Relaxed structures: P-6m2 WC(10-10) on R-3m CuGaO2(01-12)

2 cells of WC(10-10) on 1 of CuGaO2(01-12), with [0001] along [2-1-10]; the film is strained by +4.5% and +2.9% in the plane and −2.2% along its normal. The learned potential PET-MAD placed the film on the substrate, for up to three pairs of terminations. DFT then relaxed up to 6 Å on each side of the interface, with the rest of the substrate held and the rest of the film rigid, and the same atoms of each slab alone.

The interface (10 C, 9 Cu, 9 Ga, 18 O and 10 W atoms), relaxed in r2SCAN+rVV10:
56
Lattice="2.96 0 0 0 5.9763 0 0 0 46.08" pbc="T T F"
O 2.959 1.851 6.727
Cu 0.001 0.082 7.297
Ga 1.479 2.864 7.314
O 0.001 4.229 7.681
O 1.481 2.615 9.231
Cu 1.483 0.838 9.732
Ga 0 3.848 9.666
O 1.481 5.037 10.205
O 0 3.352 11.604
Cu 0 1.578 12.133
Ga 1.48 4.566 12.133
O 0 5.78 12.663
O 1.48 4.085 14.06
Cu 1.48 2.311 14.59
Ga 0 5.299 14.59
O 1.48 0.537 15.119
O 0 4.818 16.517
Ga 1.48 0.056 17.046
Cu 0 3.044 17.046
O 0 1.27 17.576
O 1.48 5.551 18.973
Ga 0 0.789 19.503
Cu 1.48 3.777 19.503
O 1.48 2.003 20.032
O 0 0.308 21.43
Ga 1.48 1.522 21.959
Cu 0 4.51 21.959
O 0 2.737 22.479
O 1.48 1.052 23.873
Ga 2.96 2.276 24.406
Cu 1.48 5.252 24.39
O 1.48 3.486 24.93
O 2.959 1.787 26.294
Cu 2.957 0.051 26.895
Ga 1.48 3.009 26.888
O 0 4.25 27.313
C 1.481 2.671 28.908
C 1.482 5.766 29.012
W 0.002 4.205 29.523
W 0.002 1.238 29.59
C 1.481 4.216 31.209
C 1.481 1.223 31.267
W 0.001 2.722 32.041
W 0.001 5.704 32.045
C 1.481 2.721 33.701
C 1.481 5.709 33.701
W 0.001 1.226 34.515
W 0.001 4.214 34.515
C 1.475 1.227 36.159
C 1.475 4.215 36.159
W 2.959 2.72 36.996
W 2.959 5.709 36.996
C 1.477 2.721 38.695
C 1.477 5.709 38.695
W 2.957 1.226 39.342
W 2.957 4.214 39.342

The strained slab of P-6m2 WC(10-10) alone (10 C and 10 W atoms), relaxed in r2SCAN+rVV10:
20
Lattice="2.96 0 0 0 5.9763 0 0 0 24" pbc="T T F"
C 1.479 2.646 6.83
C 1.479 5.634 6.829
W 2.955 1.151 7.383
W 2.958 4.139 7.383
C 1.477 1.152 9.081
C 1.476 4.14 9.081
W 2.958 2.646 9.874
W 2.958 5.634 9.874
C 1.477 2.647 11.534
C 1.477 5.635 11.534
W 2.957 1.152 12.349
W 2.957 4.14 12.349
C 1.471 1.153 13.993
C 1.471 4.141 13.993
W 2.955 2.646 14.83
W 2.955 5.634 14.83
C 1.473 2.647 16.529
C 1.473 5.635 16.529
W 2.953 1.151 17.176
W 2.953 4.139 17.176
